Trigonal BaGe2I6 from first principles

This crystal was built from BaPb2I6 (R-3m; itself a constructed crystal) by replacing Pb by Ge.

How was it computed?
r2SCAN+rVV10: meta-GGA DFT, gave the structure
HSE06: hybrid DFT, at the r2SCAN+rVV10 geometry
rVV10: plane-wave DFT, relaxed for itself

Computing times, on virtual CPUs of a shared AMD EPYC server
Method | k-points | One run
r2SCAN+rVV10 | 6×6×6 | 94 s on 2 CPUs
rVV10 | 6×6×6 | 61 s on 1 CPU
r2SCAN | 6×6×6 | 51 s on 1 CPU
HSE06 | 3×3×3 | 51 s on 2 CPUs
HISS | 3×3×3 | 57 s on 2 CPUs
One run is the wall time to compute the 9-atom cell from scratch, at fixed geometry with those k-points, plus any analysis of its bands, orbitals and charges, which differs between methods.

Spin-orbit coupling is left out of the properties listed below, though the crystal holds I. The formation energy's elemental references include the I2 molecule.

Where are the atoms?
The crystal is trigonal (R-3m). Its primitive cell in JSON:
{"lattice_angstrom": [[-4.4461, 0.0, 0.0], [2.223, -3.8504, 0.0], [2.223, 1.2835, 21.0172]], "species": ["I", "I", "I", "I", "I", "I", "Ba", "Ge", "Ge"], "fractional": [[0.1761, 0.0881, 0.2642], [0.8239, 0.9119, 0.7358], [0.3859, 0.193, 0.5789], [0.6141, 0.807, 0.4211], [0.5976, 0.2988, 0.8964], [0.4024, 0.7012, 0.1036], [0.0, 0.0, 0.0], [0.8951, 0.4475, 0.3426], [0.1049, 0.5525, 0.6574]]}

What does the calculation predict?
Method | Band gap (eV) | Formation energy (eV/atom) | Volume per atom (Å³) | Bulk modulus (GPa)
r2SCAN+rVV10 | 1.98 | −1.078 | 39.98 | n/a
HSE06 | 2.43 | n/a | n/a | n/a
rVV10 | 1.72 | −1.135 | 40.59 | 17

In r2SCAN+rVV10 the gap is indirect; the valence edge is mainly I p and Ge s; the conduction edge is mainly Ge p.

What is known of its stability?
At 0 K, r2SCAN+rVV10 finds a vibration that is very soft or unstable, though rVV10 finds no imaginary vibration at the zone centre.